Relaxed structures from a DFT study of these cases:
- an O vacancy with added 2 H near the interface of monoclinic HfO2(001) on amorphous SiO2
- an O vacancy near the interface of monoclinic HfO2(001) on amorphous SiO2

They can include metastable forms and reference structures, such as a clean host or a free molecule. Learned potentials proposed many of the starting structures, and made any amorphous part.

A periodic cell (H2Hf50O177Si39, charge +1, net moment 1 μB), relaxed in r2SCAN:
268
Lattice="11.4649 0 0 0.1224 11.5557 0 0 0 26.6217" pbc="T T T"
O 0.532 4.085 0.032
O 10.484 1.843 0.084
O 2.878 8.649 0.066
O 7.936 8.845 0.101
O 3.443 11.325 0.073
O 1.176 6.736 0.188
O 6.138 4.168 0.287
O 2.776 2.3 0.497
O 9.642 5.3 0.522
O 0.585 9.313 0.491
O 7.446 0.26 0.606
O 5.465 7.019 0.733
Hf 5.674 11.407 0.658
Hf 3.553 6.788 0.912
Hf 9.993 9.022 0.956
Hf 0.775 2.24 1.197
Hf 7.749 4.5 1.22
Hf 9.119 0.794 1.38
Hf 4.714 3.198 1.363
Hf 2.401 10.103 1.524
Hf 0.13 5.59 1.56
O 3.603 4.912 1.736
Hf 6.823 7.998 1.663
O 1.183 0.319 1.758
O 8.297 2.695 1.793
O 5.853 9.738 1.88
O 10.629 7.362 1.992
O 5.468 1.458 2.353
O 10.124 10.699 2.387
O 0.909 3.78 2.526
O 7.746 6.172 2.454
O 3.285 8.362 2.546
O 10.809 1.756 2.723
O 8.612 8.677 2.719
O 6.29 4.035 2.809
O 1.664 6.281 2.811
O 3.848 10.975 2.764
O 3.536 2.862 3.216
O 10.325 5.124 3.223
O 8.133 0.564 3.272
O 1.24 9.743 3.255
O 5.882 7.586 3.484
Hf 0.208 0.008 3.629
Hf 7.132 2.3 3.662
Hf 2.617 4.63 3.672
Hf 9.493 6.976 3.694
Hf 4.83 9.357 3.727
Hf 3.968 1.061 4.006
Hf 10.858 3.361 4.128
Hf 1.768 7.941 4.102
Hf 8.662 10.312 4.08
Hf 6.317 5.697 4.155
O 1.929 0.799 4.395
O 8.851 3.045 4.489
O 4.319 5.399 4.468
O 6.651 10.031 4.455
O 11.222 7.569 4.555
O 5.858 1.319 5.027
O 10.543 10.555 5.037
O 1.305 3.644 5.088
O 8.22 5.932 5.113
O 3.64 8.255 5.143
O 11.14 1.474 5.325
O 4.368 10.732 5.336
O 6.594 3.786 5.372
O 2.054 6.084 5.4
O 8.944 8.39 5.381
O 3.585 2.06 5.892
O 1.358 8.983 5.906
O 8.277 11.31 5.923
O 10.496 4.384 5.951
O 5.96 6.603 6.054
Hf 1.583 1.751 6.263
Hf 8.483 4.058 6.31
Hf 10.852 8.63 6.323
Hf 6.276 10.966 6.28
Hf 3.922 6.367 6.354
Hf 9.907 0.421 6.686
Hf 5.302 2.758 6.692
Hf 3.101 9.666 6.721
Hf 0.775 5.071 6.762
Hf 7.699 7.354 6.782
O 2.134 11.463 7.028
O 8.963 2.237 7.122
O 4.371 4.549 7.139
O 6.726 9.132 7.113
O 11.295 6.856 7.222
O 10.871 10.286 7.64
O 6.208 1.062 7.657
O 1.646 3.37 7.712
O 4.007 7.969 7.749
O 8.573 5.644 7.777
O 0.093 1.304 7.94
O 4.781 10.532 7.922
O 7.008 3.627 7.97
O 2.438 5.936 8.011
O 9.349 8.195 8.057
O 8.816 0.081 8.525
O 4.276 2.451 8.536
O 2.002 9.324 8.488
O 11.135 4.721 8.626
O 6.666 7.033 8.716
Hf 7.909 1.87 8.873
Hf 5.651 8.813 8.937
Hf 1.091 11.127 8.857
Hf 3.324 4.236 8.975
Hf 10.241 6.523 9.047
Hf 4.694 0.616 9.266
Hf 9.388 9.844 9.344
Hf 0.179 2.904 9.359
Hf 7.082 5.166 9.359
Hf 2.508 7.566 9.419
O 2.711 0.264 9.659
O 7.404 9.504 9.767
O 9.634 2.456 9.854
O 5.107 4.92 9.858
O 0.494 7.182 9.889
O 11.256 10.138 10.201
O 6.606 0.816 10.261
O 2.033 3.184 10.305
O 4.404 7.797 10.37
O 0.466 1.002 10.538
O 7.334 3.292 10.519
O 8.871 5.466 10.498
O 5.145 10.267 10.498
O 2.736 5.705 10.575
O 9.676 7.936 10.799
O 4.341 1.637 11.067
O 2.107 8.88 11.093
O 11.253 3.888 11.243
O 8.967 10.932 11.156
Hf 2.331 1.19 11.529
Hf 7.03 10.565 11.513
Hf 9.242 3.585 11.577
H 6.691 6.05 11.564
Hf 4.614 5.83 11.665
Hf 0.173 8.291 11.699
Hf 6.135 2.228 11.806
Hf 10.767 11.535 11.828
Hf 3.863 9.43 11.882
Hf 1.617 4.58 12.007
Hf 8.632 6.9 12.314
O 7.416 8.663 12.367
O 3.102 11.144 12.359
O 5.053 3.82 12.611
O 1.455 6.921 12.591
O 10.999 9.839 12.716
O 9.658 1.664 12.785
O 2.562 2.854 12.839
O 7.222 0.697 12.858
O 7.656 3.096 13.039
O 0.731 0.635 13.113
O 9.378 4.97 13.071
O 3.987 7.738 13.051
O 5.55 10.443 13.085
O 10.52 7.061 13.194
H 6.994 8.608 13.237
O 3.241 5.398 13.297
O 4.779 1.519 13.621
Si 8.268 1.718 13.648
Si 3.998 3.015 13.586
O 0.511 4.745 13.638
Si 2.698 6.904 13.623
Si 10.648 5.551 13.951
Si 5.189 11.532 14.247
O 8.069 7.001 14.269
O 1.609 9.803 14.261
Si 0.877 11.288 14.451
O 3.818 3.431 15.088
O 2.27 7.39 15.11
O 3.991 10.902 15.089
O 10.831 11.067 15.052
O 8.211 1.678 15.265
O 6.186 0.203 15.376
O 10.428 5.356 15.535
O 8.961 9.157 15.469
Si 1.591 8.798 15.555
O 1.615 0.428 15.653
Si 8.252 7.694 15.712
O 11.498 8.661 15.94
Si 10.343 9.814 15.978
Si 6.896 1.367 16.232
Si 2.948 11.103 16.299
O 5.987 2.714 16.393
O 6.79 7.871 16.354
Si 4.594 3.564 16.489
O 4.776 5.151 16.71
O 2.41 9.612 16.706
O 9.074 6.935 16.908
Si 10.282 5.872 17.067
O 3.482 0.337 17.531
O 0.189 6.581 17.544
O 10.18 10.355 17.471
O 3.556 2.99 17.57
O 4.601 7.701 17.606
O 7.206 0.779 17.702
Si 6.11 8.309 17.745
O 6.341 9.896 17.842
Si 4.227 6.139 17.883
O 2.65 5.989 18.097
O 10.016 4.727 18.219
Si 3.101 1.678 18.378
O 1.519 1.654 18.667
Si 7.034 11.072 18.715
Si 1.237 6.377 18.756
O 6.693 7.671 19.131
Si 10.061 10.586 19.056
O 5.025 5.636 19.195
O 10.745 0.369 19.441
O 8.468 10.684 19.381
O 1.378 7.728 19.609
O 3.977 1.706 19.714
Si 10.732 4.393 19.677
O 0.677 5.193 19.702
Si 0.399 1.462 19.829
O 11.044 2.84 19.936
O 10.769 9.366 19.858
O 5.938 11.355 19.863
Si 6.176 6.414 20.014
O 7.42 5.445 20.304
O 1.825 10.146 20.44
Si 0.746 8.925 20.467
Si 4.83 0.764 20.701
O 9.826 4.855 20.938
O 1.196 1.019 21.193
O 5.478 6.807 21.435
O 5.866 1.691 21.511
Si 8.352 5.006 21.551
Si 2.2 11.248 21.585
O 3.81 11.537 21.58
O 5.237 4.18 21.951
O 0.547 8.488 22.02
O 7.767 3.587 22.14
Si 6.264 2.992 22.358
Si 5.041 5.688 22.524
O 8.308 6.183 22.692
O 1.7 10.616 23.016
O 3.547 5.816 23.066
Si 0.737 9.331 23.387
O 5.998 5.822 23.825
O 6.066 2.483 23.894
O 10.763 9.798 23.94
Si 7.389 6.593 23.982
O 7.112 8.157 24.248
O 10.124 0.695 24.31
O 1.702 4.693 24.338
O 11.236 2.984 24.393
Si 3.218 5.178 24.527
O 8.269 10.412 24.487
O 3.529 1.431 24.569
O 1.329 8.396 24.569
O 10.697 5.498 24.743
Si 9.8 10.762 24.785
Si 4.807 2.433 24.883
O 4.131 3.89 24.92
Si 0.328 4.36 25.041
Si 11.085 1.611 25.183
O 8.129 6.014 25.313
Si 7.267 9.407 25.281
O 1.12 1.071 25.657
O 3.455 6.232 25.674
O 5.933 10.19 25.707
Si 9.676 6.21 25.766
Si 2.755 1.095 25.956
O 10.132 7.72 25.995
Si 1.377 8.218 26.168
O 5.211 1.83 26.357
O 9.968 10.769 26.407

A periodic cell (H2Hf50O177Si39, charge +1, net moment 1 μB), relaxed in r2SCAN:
268
Lattice="11.4649 0 0 0.1224 11.5557 0 0 0 26.6217" pbc="T T T"
O 0.526 4.072 0.026
O 10.482 1.83 0.075
O 2.876 8.633 0.067
O 7.932 8.845 0.102
O 3.438 11.309 0.067
O 1.165 6.725 0.179
O 6.123 4.154 0.27
O 2.768 2.284 0.487
O 9.651 5.285 0.532
O 0.583 9.304 0.482
O 7.442 0.248 0.602
O 5.46 7.001 0.738
Hf 5.667 11.399 0.662
Hf 3.547 6.775 0.923
Hf 9.991 9.015 0.952
Hf 0.77 2.228 1.191
Hf 7.735 4.495 1.2
Hf 9.113 0.788 1.373
Hf 4.707 3.186 1.357
Hf 2.397 10.091 1.522
Hf 0.131 5.579 1.559
O 3.594 4.894 1.73
Hf 6.82 7.988 1.659
O 1.18 0.306 1.751
O 8.29 2.69 1.776
O 5.843 9.723 1.87
O 10.631 7.354 1.985
O 5.465 1.447 2.345
O 7.744 6.161 2.44
O 10.121 10.691 2.378
O 0.908 3.767 2.52
O 3.284 8.35 2.548
O 10.806 1.746 2.715
O 8.61 8.668 2.707
O 6.282 4.027 2.79
O 1.669 6.271 2.808
O 3.847 10.964 2.757
O 3.534 2.849 3.212
O 10.332 5.117 3.221
O 8.134 0.561 3.265
O 1.237 9.729 3.25
O 5.886 7.579 3.484
Hf 7.127 2.294 3.65
Hf 0.327 11.552 3.623
Hf 2.614 4.615 3.672
Hf 9.492 6.967 3.684
Hf 4.828 9.346 3.724
Hf 3.962 1.048 4.002
Hf 10.857 3.35 4.122
Hf 6.312 5.684 4.144
Hf 1.768 7.93 4.105
Hf 8.66 10.304 4.07
O 1.925 0.783 4.389
O 6.648 10.033 4.434
O 8.849 3.036 4.474
O 4.313 5.396 4.454
O 11.223 7.555 4.551
O 5.855 1.309 5.015
O 10.543 10.544 5.029
O 1.303 3.631 5.083
O 8.216 5.924 5.096
O 3.643 8.24 5.146
O 11.14 1.465 5.318
O 6.587 3.774 5.349
O 4.363 10.718 5.331
O 2.052 6.073 5.405
O 8.943 8.384 5.356
O 3.579 2.037 5.884
O 10.493 4.377 5.94
O 1.358 8.972 5.904
O 8.276 11.295 5.915
O 5.955 6.576 6.044
Hf 1.581 1.733 6.26
Hf 8.477 4.042 6.298
Hf 10.847 8.627 6.311
Hf 6.273 10.957 6.268
Hf 3.923 6.35 6.354
Hf 9.903 0.417 6.682
Hf 5.303 2.737 6.68
Hf 3.103 9.646 6.724
Hf 0.766 5.059 6.757
Hf 7.7 7.343 6.756
O 2.131 11.442 7.026
O 8.968 2.231 7.111
O 4.345 4.519 7.113
O 6.711 9.117 7.078
O 11.305 6.856 7.222
O 6.201 1.038 7.642
O 10.874 10.277 7.632
O 1.628 3.357 7.702
O 8.581 5.633 7.753
O 4.004 7.945 7.763
O 0.092 1.292 7.939
O 6.992 3.591 7.935
O 4.776 10.511 7.921
O 2.433 5.914 8.032
O 9.346 8.193 8.02
O 8.83 0.089 8.515
O 4.262 2.421 8.52
O 2.006 9.293 8.497
O 11.116 4.712 8.614
O 6.671 7.035 8.664
Hf 7.895 1.864 8.872
Hf 5.673 8.808 8.919
Hf 1.091 11.114 8.854
Hf 3.301 4.2 8.955
Hf 10.236 6.524 9.024
Hf 4.7 0.591 9.264
Hf 7.051 5.168 9.314
Hf 9.39 9.845 9.325
Hf 0.144 2.899 9.357
Hf 2.509 7.543 9.431
O 2.701 0.245 9.662
O 7.406 9.53 9.708
O 5.076 4.904 9.798
O 9.61 2.474 9.855
O 0.53 7.117 9.894
O 6.594 0.823 10.239
O 11.27 10.121 10.196
O 1.994 3.183 10.304
O 4.465 7.719 10.393
O 0.448 1.001 10.535
O 7.312 3.303 10.504
O 8.792 5.508 10.506
O 5.151 10.218 10.507
O 2.817 5.605 10.64
O 9.716 7.92 10.71
O 4.312 1.619 11.049
O 2.128 8.838 11.093
O 8.976 10.928 11.137
O 11.21 3.926 11.24
Hf 2.313 1.208 11.517
Hf 9.185 3.624 11.579
Hf 4.743 5.933 11.583
Hf 7.075 10.416 11.593
Hf 0.164 8.281 11.682
Hf 6.123 2.176 11.77
Hf 10.758 11.534 11.821
Hf 3.865 9.469 11.905
Hf 1.552 4.595 12.027
Hf 8.537 6.989 12.216
O 7.534 8.655 12.316
O 5.011 3.859 12.443
H 6.63 6.175 12.405
O 3.042 11.15 12.352
O 1.43 6.89 12.593
O 11.021 9.833 12.703
O 9.642 1.677 12.763
O 2.542 2.89 12.834
O 7.226 0.654 12.859
O 7.604 3.07 13.029
O 3.979 7.735 13.011
O 0.706 0.658 13.131
O 9.298 4.981 13.092
O 5.489 10.495 13.083
O 10.416 7.102 13.21
O 3.259 5.38 13.278
Si 4.005 3.121 13.518
O 4.799 1.605 13.578
Si 8.254 1.7 13.625
Si 2.712 6.88 13.592
O 0.439 4.783 13.653
Si 10.562 5.585 13.947
Si 5.055 0.057 14.223
O 1.614 9.822 14.262
O 8.04 6.878 14.513
Si 0.861 11.296 14.454
H 7.266 6.302 14.568
O 3.91 3.516 15.038
O 10.809 11.046 15.036
O 2.3 7.397 15.079
O 3.946 11.051 15.063
O 8.226 1.682 15.249
O 6.16 0.259 15.375
O 10.34 5.401 15.546
Si 1.638 8.805 15.543
O 9.011 9.098 15.481
O 1.544 0.421 15.705
Si 8.299 7.724 15.928
O 11.553 8.671 15.982
Si 10.382 9.804 15.991
Si 6.913 1.402 16.219
Si 2.933 11.142 16.303
O 6.035 2.768 16.398
Si 4.633 3.6 16.466
O 6.825 7.846 16.511
O 4.818 5.185 16.736
O 2.482 9.613 16.68
Si 10.328 5.852 17.103
O 9.152 6.976 17.081
O 3.574 3 17.513
O 0.28 6.501 17.51
O 10.163 10.345 17.474
O 3.451 0.352 17.558
O 7.226 0.811 17.689
O 4.601 7.725 17.676
Si 4.271 6.147 17.931
Si 6.09 8.359 17.854
O 6.349 9.94 17.851
O 2.706 5.958 18.178
O 10.048 4.717 18.256
Si 3.109 1.721 18.372
O 1.531 1.74 18.681
Si 7.049 11.123 18.716
Si 1.273 6.358 18.777
Si 10.071 10.613 19.056
O 5.101 5.653 19.222
O 6.667 7.77 19.256
O 10.777 0.393 19.398
O 8.48 10.732 19.387
O 1.363 7.742 19.581
O 3.995 1.761 19.704
Si 10.749 4.401 19.726
O 0.692 5.203 19.745
Si 0.414 1.485 19.834
O 10.773 9.397 19.869
O 5.945 11.401 19.854
O 11.043 2.847 19.993
Si 6.197 6.459 20.086
O 7.461 5.515 20.354
O 1.841 10.146 20.431
Si 0.752 8.934 20.461
Si 4.833 0.804 20.692
O 9.846 4.876 20.982
O 1.202 1.014 21.189
O 5.873 1.712 21.515
O 5.47 6.823 21.493
O 3.693 0.005 21.557
Si 8.372 5.027 21.598
Si 2.211 11.248 21.578
O 5.241 4.192 21.956
O 0.561 8.485 22.01
O 7.771 3.602 22.152
Si 6.269 3.007 22.371
Si 5.034 5.685 22.56
O 8.32 6.179 22.758
O 1.716 10.608 23.007
O 3.536 5.811 23.081
Si 0.748 9.325 23.381
O 6.063 2.491 23.901
O 5.992 5.795 23.86
O 10.773 9.794 23.926
Si 7.375 6.579 24.031
O 10.117 0.684 24.3
O 1.678 4.699 24.332
O 7.088 8.142 24.272
O 11.233 2.969 24.385
Si 3.197 5.167 24.538
O 8.271 10.389 24.474
O 3.528 1.412 24.561
O 1.335 8.389 24.564
O 10.666 5.475 24.741
Si 9.8 10.748 24.775
Si 4.797 2.422 24.882
O 4.104 3.871 24.915
Si 0.31 4.348 25.039
Si 11.082 1.596 25.175
Si 7.262 9.406 25.285
O 8.105 6.003 25.371
O 1.116 1.051 25.643
O 3.446 6.215 25.685
O 5.929 10.195 25.7
Si 9.669 6.197 25.781
Si 2.75 1.077 25.948
O 10.122 7.711 25.988
Si 1.377 8.207 26.164
O 5.203 1.817 26.353
O 9.967 10.757 26.395

A periodic cell (H2Hf50O177Si39, charge +3, net moment 1 μB), relaxed in r2SCAN:
268
Lattice="11.4649 0 0 0.1224 11.5557 0 0 0 26.6217" pbc="T T T"
O 0.534 4.086 0.011
O 10.475 1.85 0.06
O 2.892 8.646 0.055
O 7.943 8.862 0.098
O 3.434 11.321 0.067
O 1.194 6.738 0.186
O 6.107 4.163 0.266
O 2.774 2.293 0.486
O 9.651 5.294 0.531
O 0.595 9.311 0.47
O 7.442 0.267 0.59
Hf 5.673 11.405 0.613
O 5.493 7.008 0.713
Hf 3.578 6.785 0.862
Hf 10.002 9.023 0.927
Hf 0.77 2.24 1.162
Hf 7.729 4.511 1.179
Hf 9.118 0.798 1.345
Hf 4.691 3.195 1.329
Hf 0.135 5.591 1.533
Hf 2.397 10.098 1.503
Hf 6.83 8.011 1.642
O 3.589 4.92 1.73
O 1.176 0.314 1.75
O 8.279 2.704 1.772
O 5.84 9.74 1.869
O 10.639 7.368 1.991
O 5.461 1.468 2.347
O 7.748 6.175 2.441
O 10.121 10.707 2.38
O 0.908 3.777 2.507
O 3.278 8.357 2.545
O 10.804 1.761 2.703
O 8.613 8.68 2.713
O 6.282 4.05 2.786
O 1.637 6.275 2.836
O 3.833 10.973 2.766
O 3.523 2.857 3.206
O 10.327 5.122 3.217
O 1.227 9.734 3.245
O 8.124 0.564 3.254
O 5.877 7.585 3.47
Hf 0.197 -0.001 3.594
Hf 7.116 2.298 3.61
Hf 2.615 4.627 3.647
Hf 9.497 6.97 3.662
Hf 4.821 9.351 3.701
Hf 3.964 1.059 3.98
Hf 10.863 3.359 4.087
Hf 6.313 5.701 4.119
Hf 1.762 7.941 4.083
Hf 8.656 10.316 4.051
O 1.923 0.792 4.39
O 8.848 3.037 4.469
O 4.313 5.402 4.468
O 6.646 10.024 4.452
O 11.218 7.558 4.568
O 5.851 1.312 5.018
O 10.534 10.54 5.033
O 1.294 3.638 5.08
O 8.211 5.926 5.106
O 3.637 8.246 5.15
O 11.127 1.463 5.308
O 6.578 3.781 5.344
O 4.358 10.723 5.335
O 2.049 6.083 5.426
O 8.936 8.385 5.38
O 3.578 2.058 5.895
O 10.493 4.393 5.936
O 1.357 8.99 5.908
O 8.269 11.311 5.916
O 5.959 6.607 6.047
Hf 1.574 1.733 6.218
Hf 8.485 4.038 6.246
Hf 6.271 10.971 6.249
Hf 3.925 6.368 6.328
Hf 10.85 8.641 6.298
Hf 9.9 0.413 6.658
Hf 5.301 2.761 6.653
Hf 0.753 5.08 6.731
Hf 7.705 7.355 6.744
Hf 3.102 9.664 6.703
O 2.123 11.453 7.03
O 8.965 2.227 7.113
O 4.347 4.547 7.143
O 6.73 9.129 7.122
O 11.319 6.876 7.248
O 10.866 10.289 7.645
O 6.188 1.07 7.651
O 1.638 3.379 7.702
O 8.615 5.647 7.765
O 4.011 7.957 7.779
O 0.081 1.313 7.931
O 7.026 3.624 7.92
O 4.782 10.525 7.923
O 2.43 5.935 8.07
O 9.346 8.189 8.07
O 8.809 0.077 8.528
O 4.289 2.472 8.546
O 2.002 9.31 8.503
O 11.126 4.719 8.63
O 6.645 6.993 8.703
Hf 7.886 1.849 8.833
Hf 1.066 11.132 8.842
Hf 3.2 4.153 8.896
Hf 5.677 8.818 8.909
Hf 10.287 6.543 9.043
Hf 4.668 0.611 9.249
Hf 0.105 2.886 9.348
Hf 7.246 5.141 9.271
H 5.051 5.988 9.326
Hf 9.394 9.842 9.341
Hf 2.495 7.598 9.412
O 2.684 0.271 9.651
O 5.148 5.119 9.77
O 7.404 9.493 9.774
O 9.573 2.491 9.859
O 0.553 7.118 9.934
O 11.264 10.118 10.211
O 6.577 0.807 10.26
O 1.956 3.156 10.291
O 4.437 7.685 10.418
O 0.416 0.994 10.526
O 7.26 3.337 10.485
O 8.86 5.486 10.52
O 5.114 10.227 10.491
O 2.884 5.509 10.679
O 9.722 7.932 10.812
O 4.304 1.644 11.042
O 2.141 8.86 11.113
O 8.958 10.918 11.164
O 11.205 3.886 11.269
Hf 2.288 1.209 11.509
Hf 7.024 10.561 11.513
Hf 9.188 3.594 11.602
Hf 0.185 8.297 11.717
Hf 6.101 2.217 11.776
Hf 4.542 5.968 11.774
Hf 10.748 11.532 11.847
Hf 3.867 9.485 11.922
Hf 1.516 4.553 12.042
O 3.084 11.169 12.346
Hf 8.681 6.941 12.379
O 7.348 8.633 12.354
O 4.968 3.897 12.459
O 1.475 6.866 12.566
O 10.986 9.828 12.72
O 7.209 0.701 12.84
O 9.625 1.69 12.768
O 2.537 2.885 12.822
O 7.603 3.102 13.017
O 3.986 7.68 13.031
O 0.726 0.654 13.096
O 9.363 4.987 13.093
O 5.529 10.486 13.079
O 10.561 7.056 13.232
H 6.99 8.604 13.256
O 3.243 5.394 13.351
Si 3.988 3.085 13.546
O 4.801 1.596 13.563
Si 8.238 1.73 13.647
O 0.488 4.736 13.693
Si 2.66 6.889 13.665
Si 10.622 5.545 14.014
Si 5.068 0.048 14.237
O 8.128 7.073 14.301
O 1.603 9.838 14.254
Si 0.874 11.329 14.458
O 3.961 11.003 15.044
O 10.816 11.114 15.015
O 3.865 3.473 15.054
O 2.241 7.434 15.111
O 8.206 1.71 15.255
O 6.178 0.263 15.362
O 8.957 9.231 15.507
O 10.384 5.352 15.581
Si 1.584 8.857 15.573
O 1.595 0.468 15.662
Si 8.283 7.757 15.765
O 11.498 8.738 15.97
Si 10.341 9.896 16.005
Si 6.897 1.41 16.246
Si 2.955 11.165 16.298
O 5.998 2.76 16.392
O 6.806 7.877 16.371
Si 4.604 3.606 16.487
O 4.774 5.194 16.69
O 2.448 9.659 16.689
O 9.129 7.011 16.942
Si 10.302 5.908 17.116
O 3.505 0.389 17.517
O 3.549 3.024 17.543
O 0.246 6.583 17.515
O 10.211 10.482 17.475
O 4.62 7.731 17.621
O 7.209 0.808 17.699
Si 6.13 8.335 17.766
O 6.376 9.921 17.825
Si 4.26 6.165 17.898
O 2.688 6.007 18.128
O 10.025 4.79 18.277
Si 3.117 1.72 18.387
O 1.54 1.671 18.686
Si 7.046 11.097 18.718
Si 1.271 6.418 18.762
O 6.721 7.704 19.148
Si 10.077 10.654 19.074
O 5.094 5.643 19.176
O 8.481 10.725 19.383
O 10.749 0.43 19.492
O 1.403 7.798 19.565
O 4.016 1.75 19.704
Si 10.764 4.448 19.727
O 0.695 5.268 19.735
O 10.787 9.412 19.835
O 5.933 11.364 19.848
Si 0.425 1.508 19.863
O 11.096 2.898 19.959
Si 6.219 6.433 20.023
O 7.47 5.48 20.329
Si 0.765 8.975 20.448
O 1.835 10.201 20.436
Si 4.849 0.789 20.696
O 9.866 4.886 20.998
O 1.221 1.065 21.224
O 5.494 6.812 21.434
O 5.907 1.694 21.5
O 3.704 0.021 21.58
Si 8.38 5.02 21.585
Si 2.218 11.285 21.596
O 5.26 4.18 21.931
O 0.564 8.516 21.995
O 7.79 3.596 22.154
Si 6.288 2.997 22.349
Si 5.051 5.683 22.507
O 8.322 6.177 22.745
O 3.549 5.8 23.034
O 1.718 10.633 23.021
Si 0.757 9.341 23.371
O 5.984 5.809 23.83
O 6.064 2.489 23.886
O 10.786 9.794 23.947
Si 7.374 6.573 24.009
O 10.121 0.694 24.29
O 1.685 4.726 24.318
O 7.106 8.139 24.266
O 11.245 2.983 24.368
Si 3.213 5.172 24.492
O 8.278 10.402 24.473
O 3.525 1.413 24.551
O 1.346 8.39 24.55
O 10.669 5.486 24.736
Si 9.808 10.759 24.766
Si 4.798 2.426 24.857
O 4.1 3.872 24.912
Si 0.32 4.363 25.016
Si 11.081 1.614 25.156
Si 7.274 9.404 25.264
O 8.097 5.999 25.364
O 3.469 6.226 25.643
O 1.113 1.078 25.659
O 5.936 10.186 25.689
Si 9.662 6.196 25.767
Si 2.752 1.089 25.937
O 10.124 7.706 25.997
Si 1.392 8.215 26.144
O 5.199 1.82 26.339
O 9.968 10.776 26.397
